Relaxed structures from a DFT study of one Al atom on free-standing pristine monolayer 1H-WSe2, at 4% biaxial tension

They can include metastable forms and reference structures, such as a clean host or a free molecule. Learned potentials proposed many of the starting structures, and made any amorphous part.

A slab (1 Al, 54 Se and 27 W atoms, net moment 1 μB), relaxed in r2SCAN+rVV10:
82
Lattice="15.4402 8.9144 0 -15.4402 8.9144 0 0 0 17" pbc="T T F"
Se 1.725 0.996 5.991
Se -6.871 3.966 5.983
Se -3.439 3.956 5.991
Se 0.006 3.955 5.991
Se 3.438 3.966 5.983
Se 6.871 3.968 5.984
Se -12.012 6.943 5.991
Se -8.58 6.936 5.978
Se -5.149 6.931 5.978
Se -1.717 6.922 5.984
Se 1.716 6.931 5.978
Se 5.147 6.936 5.978
Se 8.579 6.943 5.992
Se 12.015 6.937 6.038
Se -10.288 9.91 5.983
Se -6.861 9.905 5.978
Se -3.432 9.897 5.983
Se -0.002 9.897 5.983
Se 3.428 9.904 5.978
Se 6.854 9.909 5.983
Se 10.282 9.911 5.991
Se 13.723 9.897 6.038
Se -5.139 12.873 5.991
Se -1.717 12.865 5.991
Se 1.705 12.874 5.992
Se 5.136 12.882 5.984
Se -0.007 15.852 6.038
W 0.034 1.988 7.621
W 3.443 1.989 7.608
W -1.717 4.944 7.607
W -8.585 4.958 7.6
W -5.155 4.958 7.603
W 1.723 4.958 7.603
W 5.152 4.958 7.6
W 8.584 4.956 7.607
W -10.286 7.928 7.603
W -6.863 7.924 7.598
W -3.434 7.916 7.6
W 0.001 7.916 7.6
W 3.43 7.924 7.598
W 6.853 7.928 7.603
W -13.701 7.95 7.621
W 10.269 7.951 7.621
W -8.571 10.898 7.6
W -5.148 10.886 7.603
W -1.716 10.88 7.608
W 1.715 10.886 7.603
W 5.138 10.898 7.6
W 8.563 10.903 7.608
W 11.973 10.904 7.621
W -3.422 13.832 7.621
W -0.012 13.833 7.621
W 3.424 13.872 7.607
W 13.724 7.924 7.667
Se 1.748 1.009 9.246
Se -1.717 1.052 9.244
Se -6.876 3.973 9.222
Se -3.446 3.978 9.229
Se 0.013 3.978 9.228
Se 3.442 3.973 9.222
Se 6.865 3.964 9.22
Se -11.989 6.937 9.228
Se -8.575 6.936 9.22
Se -5.152 6.936 9.22
Se -1.717 6.929 9.219
Se 1.718 6.936 9.22
Se 5.142 6.936 9.22
Se 8.556 6.937 9.228
Se 11.955 6.902 9.244
Se -10.279 9.91 9.222
Se -6.863 9.9 9.22
Se -3.435 9.889 9.222
Se 0.002 9.889 9.222
Se 3.43 9.9 9.22
Se 6.846 9.91 9.222
Se 10.26 9.924 9.246
Se -1.717 12.838 9.245
Se -5.154 12.856 9.229
Se 1.721 12.857 9.228
Se 5.142 12.879 9.219
Se 0.053 15.817 9.245
Al 13.723 7.924 11.022

A slab (1 Al, 54 Se and 27 W atoms, net moment 1 μB), relaxed in r2SCAN+rVV10:
82
Lattice="15.4402 8.9144 0 -15.4402 8.9144 0 0 0 17" pbc="T T F"
Se -3.443 3.967 5.922
Se -0.002 3.957 5.934
Se 3.442 3.966 5.921
Se 6.87 3.967 5.92
Se -12.014 6.935 5.935
Se -8.584 6.939 5.923
Se -5.153 6.935 5.918
Se -1.719 6.926 5.921
Se 1.717 6.926 5.923
Se 5.15 6.936 5.918
Se 8.582 6.938 5.922
Se 12.012 6.936 5.931
Se -10.285 9.912 5.921
Se -6.859 9.907 5.918
Se -3.432 9.9 5.917
Se -0.002 9.895 5.92
Se 3.429 9.9 5.918
Se 6.857 9.908 5.917
Se 10.283 9.912 5.923
Se -5.141 12.879 5.922
Se -1.715 12.865 5.923
Se 1.714 12.865 5.923
Se 5.138 12.878 5.922
Se 8.567 12.881 5.92
Se 1.722 0.994 5.955
Se 13.717 9.907 5.952
Se -0.002 15.841 5.953
W -3.462 1.999 7.544
W 3.464 2.001 7.545
W 1.724 4.948 7.546
W -5.158 4.958 7.541
W -1.724 4.952 7.545
W 5.155 4.959 7.541
W 8.583 4.956 7.539
W -10.293 7.934 7.546
W -6.864 7.928 7.538
W -3.435 7.921 7.538
W -0.003 7.916 7.539
W 3.433 7.921 7.538
W 6.862 7.928 7.538
W 10.292 7.929 7.545
W -8.568 10.9 7.541
W -5.143 10.894 7.538
W -1.719 10.883 7.541
W 1.714 10.883 7.541
W 5.142 10.894 7.538
W 8.565 10.9 7.541
W 0 13.832 7.544
W -3.427 13.864 7.545
W 3.425 13.86 7.546
W 6.854 13.87 7.54
W -0.003 1.995 7.562
W 13.708 7.915 7.562
W 1.726 16.83 7.563
Se 1.735 1.003 9.167
Se -6.874 3.967 9.159
Se -3.45 3.978 9.164
Se -0.002 3.979 9.171
Se 3.449 3.977 9.165
Se 6.872 3.968 9.159
Se -11.995 6.924 9.171
Se -8.577 6.937 9.158
Se -5.153 6.938 9.158
Se -1.721 6.933 9.159
Se 1.719 6.933 9.158
Se 5.151 6.939 9.158
Se 8.575 6.936 9.159
Se 11.993 6.925 9.174
Se -10.272 9.914 9.166
Se -6.856 9.906 9.158
Se -3.434 9.898 9.158
Se -0.002 9.893 9.159
Se 3.432 9.898 9.158
Se 6.854 9.906 9.159
Se 10.27 9.913 9.163
Se 13.703 9.915 9.169
Se -5.146 12.873 9.158
Se -1.721 12.853 9.163
Se 1.719 12.853 9.164
Se 5.144 12.872 9.16
Se -0.003 15.825 9.169
Al 0.005 0.004 11.083

A slab (1 Al, 54 Se and 27 W atoms, net moment 1 μB), relaxed in r2SCAN+rVV10:
82
Lattice="15.4402 8.9144 0 -15.4402 8.9144 0 0 0 17" pbc="T T F"
Se -1.688 0.985 6.027
Se 0.019 3.94 6.028
Se -6.849 3.956 5.977
Se -3.421 3.956 5.988
Se 3.46 3.957 5.986
Se -8.568 6.927 5.976
Se -5.136 6.924 5.976
Se -1.703 6.914 5.986
Se 1.741 6.915 5.986
Se 5.175 6.924 5.976
Se 8.608 6.927 5.977
Se -13.712 9.898 6.025
Se -10.276 9.902 5.984
Se -6.844 9.896 5.973
Se -3.414 9.889 5.973
Se 0.019 9.881 5.976
Se 3.453 9.889 5.973
Se 6.884 9.896 5.974
Se 10.316 9.902 5.986
Se -8.552 12.871 5.976
Se -5.123 12.864 5.973
Se -1.694 12.855 5.976
Se 1.733 12.855 5.976
Se 5.163 12.863 5.973
Se -3.404 15.834 5.984
Se 0.018 15.824 5.984
Se 3.443 15.833 5.983
W -3.43 1.993 7.615
W -8.565 4.944 7.594
W -5.143 4.95 7.603
W -1.725 4.945 7.615
W 1.764 4.945 7.614
W 5.182 4.95 7.601
W -10.279 7.916 7.599
W -6.85 7.916 7.594
W -3.422 7.913 7.597
W 0.019 7.906 7.601
W 3.461 7.914 7.597
W 6.889 7.916 7.594
W 10.318 7.915 7.601
W -11.969 10.908 7.612
W -8.552 10.891 7.596
W -5.127 10.883 7.592
W -1.696 10.875 7.593
W 1.736 10.875 7.593
W 5.167 10.883 7.592
W 8.591 10.891 7.597
W -3.408 13.845 7.596
W 0.02 13.837 7.601
W 3.448 13.845 7.596
W -6.835 13.859 7.593
W -1.686 16.798 7.612
W 1.725 16.797 7.611
W 0.02 1.969 7.656
Se -3.444 3.969 9.238
Se 0.021 4.007 9.241
Se 3.483 3.969 9.236
Se -8.564 6.925 9.214
Se -5.141 6.931 9.217
Se -1.709 6.937 9.221
Se 1.748 6.937 9.22
Se 5.18 6.931 9.217
Se 8.602 6.924 9.214
Se -13.653 9.862 9.237
Se -10.255 9.897 9.22
Se -6.84 9.896 9.212
Se -3.416 9.894 9.213
Se 0.02 9.888 9.214
Se 3.455 9.894 9.213
Se 6.879 9.896 9.213
Se 10.294 9.896 9.221
Se 13.696 9.863 9.24
Se -1.697 12.848 9.216
Se 1.737 12.848 9.216
Se -8.543 12.871 9.216
Se -5.126 12.86 9.212
Se 5.165 12.86 9.212
Se 8.582 12.871 9.217
Se -3.418 15.818 9.22
Se 0.02 15.799 9.234
Se 3.457 15.818 9.219
Al 0.029 1.963 11.027

A slab (1 Al, 54 Se and 27 W atoms, net moment 1 μB), relaxed in r2SCAN+rVV10:
82
Lattice="15.4402 8.9144 0 -15.4402 8.9144 0 0 0 17" pbc="T T F"
Se 3.424 4.245 6.787
Se -8.386 6.788 6.793
Se -0.292 15.681 6.811
Se 1.736 1.264 6.881
Se -3.411 3.924 6.878
Se 6.81 3.938 6.879
Se -0.008 4.08 6.865
Se -11.817 6.84 6.868
Se -5.111 6.884 6.876
Se -1.734 6.947 6.868
Se 8.522 6.902 6.872
Se 11.867 6.853 6.856
Se 1.684 7.039 6.865
Se 5.144 7.007 6.873
Se -10.412 9.855 6.923
Se -6.924 9.865 6.881
Se -3.503 9.859 6.865
Se -0.054 9.909 6.875
Se 3.424 9.927 6.878
Se 6.876 9.897 6.865
Se 10.303 9.858 6.876
Se 13.75 9.86 6.91
Se -5.227 12.82 6.88
Se -1.83 12.772 6.864
Se 1.678 12.814 6.863
Se 5.182 12.829 6.88
Se 8.635 12.799 6.871
W -0.037 2.146 8.5
W 3.387 2.455 8.5
W -5.114 4.901 8.5
W 8.511 4.923 8.5
W -1.728 4.986 8.5
W 5.135 5.043 8.5
W 1.718 5.098 8.5
W -9.962 7.668 8.5
W 13.531 7.815 8.5
W -6.826 7.86 8.5
W -3.44 7.903 8.5
W 6.855 7.946 8.5
W 10.228 7.875 8.5
W -0.04 7.957 8.5
W 3.413 7.974 8.5
W -12.29 8.801 8.5
W -5.211 10.839 8.5
W -1.808 10.835 8.5
W 8.599 10.842 8.5
W -8.636 10.87 8.5
W 1.679 10.88 8.5
W 5.172 10.872 8.5
W 12.016 10.855 8.5
W -0.116 13.687 8.5
W 3.425 13.742 8.5
W -3.521 13.801 8.5
W 6.95 13.8 8.5
Al 1.363 15.986 8.5
Se 1.736 1.264 10.119
Se -3.411 3.924 10.122
Se 6.81 3.938 10.121
Se -0.008 4.08 10.135
Se -11.817 6.84 10.132
Se -5.111 6.884 10.124
Se -1.734 6.947 10.132
Se 8.522 6.902 10.128
Se 11.867 6.852 10.144
Se 1.683 7.039 10.135
Se 5.144 7.007 10.127
Se -10.412 9.854 10.077
Se -6.924 9.865 10.119
Se -3.503 9.859 10.135
Se -0.054 9.909 10.125
Se 3.423 9.927 10.122
Se 6.876 9.897 10.135
Se 10.303 9.858 10.124
Se 13.75 9.86 10.09
Se -5.227 12.82 10.12
Se -1.83 12.772 10.136
Se 1.677 12.814 10.136
Se 5.182 12.829 10.12
Se 8.635 12.799 10.129
Se 3.424 4.244 10.213
Se -8.386 6.788 10.207
Se -0.293 15.681 10.189

A slab (1 Al, 54 Se and 27 W atoms, net moment 1 μB), relaxed in r2SCAN+rVV10:
82
Lattice="15.4402 8.9144 0 -15.4402 8.9144 0 0 0 17" pbc="T T F"
Se -0.004 4.189 6.771
Se 11.813 6.819 6.783
Se 3.621 15.733 6.773
Se 1.756 1.016 6.906
Se -6.823 3.94 6.879
Se 6.823 3.94 6.879
Se -3.405 3.988 6.888
Se 3.408 3.987 6.887
Se -8.513 6.9 6.875
Se -5.124 6.933 6.873
Se 5.121 6.936 6.871
Se 8.51 6.906 6.879
Se -1.721 7.015 6.871
Se 1.72 7.01 6.875
Se -10.285 9.874 6.886
Se -6.874 9.881 6.871
Se -3.449 9.921 6.87
Se 3.443 9.927 6.873
Se 6.868 9.883 6.871
Se 10.276 9.886 6.882
Se 13.673 9.908 6.909
Se 0 9.951 6.879
Se -5.207 12.831 6.878
Se 5.214 12.832 6.871
Se -1.743 12.87 6.882
Se 1.751 12.885 6.887
Se -0.024 15.798 6.908
Al 0.046 0.035 8.503
W 3.461 1.999 8.5
W -0.023 2.425 8.5
W 8.528 4.923 8.5
W -5.119 4.96 8.5
W 1.679 5.042 8.5
W 5.121 4.965 8.5
W -1.682 5.053 8.5
W -10.238 7.85 8.5
W -6.831 7.91 8.499
W 6.824 7.914 8.5
W 10.233 7.878 8.5
W -3.436 7.96 8.499
W -0.001 7.985 8.499
W 3.436 7.96 8.499
W -8.581 10.868 8.5
W -5.176 10.867 8.499
W -1.74 10.907 8.499
W 1.735 10.916 8.499
W 5.176 10.876 8.5
W 8.576 10.869 8.5
W 11.98 10.907 8.5
W -3.505 13.836 8.5
W -0.005 13.833 8.5
W 3.534 13.846 8.5
W 6.912 13.836 8.499
W -2.087 16.619 8.5
W 2.079 16.6 8.5
Se 1.757 1.016 10.095
Se -6.823 3.941 10.12
Se 6.823 3.94 10.12
Se -3.405 3.988 10.112
Se 3.408 3.987 10.113
Se -8.512 6.9 10.124
Se -5.124 6.933 10.126
Se 5.121 6.936 10.128
Se 8.51 6.905 10.121
Se -1.721 7.016 10.127
Se 1.72 7.01 10.124
Se -10.284 9.874 10.113
Se -6.874 9.881 10.128
Se -3.449 9.921 10.129
Se 3.443 9.927 10.126
Se 6.868 9.883 10.129
Se 10.275 9.886 10.119
Se 13.673 9.908 10.093
Se 0 9.95 10.12
Se -5.207 12.83 10.122
Se 5.214 12.832 10.128
Se -1.743 12.87 10.117
Se 1.751 12.885 10.112
Se -0.024 15.797 10.093
Se -0.004 4.19 10.229
Se 11.812 6.819 10.217
Se 3.622 15.732 10.226

A slab (54 Se and 27 W atoms), relaxed in r2SCAN+rVV10:
81
Lattice="15.4402 8.9144 0 -15.4402 8.9144 0 0 0 17" pbc="T T F"
Se 3.405 4.168 6.797
Se -8.413 6.808 6.797
Se 1.69 1.178 6.866
Se -3.411 3.936 6.878
Se -0.022 4.068 6.86
Se -5.117 6.9 6.877
Se 8.533 6.89 6.873
Se -1.731 6.966 6.871
Se 1.684 7.02 6.875
Se 5.133 6.976 6.878
Se -10.464 9.806 6.941
Se -6.937 9.87 6.883
Se -3.492 9.888 6.872
Se -0.032 9.943 6.877
Se 3.42 9.935 6.878
Se 6.883 9.875 6.871
Se 10.31 9.859 6.876
Se 13.745 9.857 6.905
Se -8.645 12.83 6.883
Se -5.225 12.831 6.879
Se -1.817 12.823 6.867
Se 5.227 12.805 6.862
Se 8.638 12.805 6.876
Se 1.683 12.917 6.903
Se 3.58 15.735 6.865
Se -3.529 15.788 6.867
Se -0.168 15.751 6.869
W -0.044 2.132 8.5
W 3.338 2.353 8.5
W -5.115 4.914 8.5
W 8.506 4.914 8.5
W -1.729 4.994 8.5
W 5.112 4.998 8.5
W 1.702 5.052 8.5
W -10.019 7.658 8.5
W -6.841 7.871 8.5
W -3.441 7.922 8.5
W 6.856 7.916 8.5
W 10.238 7.878 8.5
W -0.035 7.975 8.5
W 3.413 7.971 8.5
W -12.412 8.683 8.5
W -8.671 10.842 8.5
W 8.605 10.839 8.5
W -5.216 10.853 8.5
W -1.785 10.871 8.5
W 1.694 10.921 8.5
W 5.177 10.862 8.5
W 12.02 10.863 8.5
W -3.514 13.82 8.5
W -0.136 13.825 8.5
W 3.536 13.755 8.5
W 6.942 13.806 8.5
W -1.819 16.738 8.5
Se 1.69 1.178 10.134
Se -3.411 3.936 10.122
Se -0.022 4.069 10.14
Se -5.117 6.9 10.122
Se 8.533 6.89 10.127
Se -1.732 6.966 10.129
Se 1.683 7.02 10.125
Se 5.133 6.976 10.123
Se -10.464 9.806 10.059
Se -6.937 9.87 10.117
Se -3.492 9.888 10.128
Se -0.032 9.943 10.123
Se 3.419 9.935 10.122
Se 6.883 9.875 10.129
Se 10.31 9.859 10.124
Se 13.745 9.856 10.095
Se -8.645 12.83 10.117
Se -5.225 12.831 10.121
Se -1.817 12.823 10.133
Se 5.227 12.805 10.138
Se 8.637 12.805 10.124
Se 1.683 12.917 10.097
Se 3.58 15.735 10.134
Se -3.529 15.788 10.133
Se -0.169 15.751 10.131
Se 3.405 4.168 10.203
Se -8.413 6.808 10.203
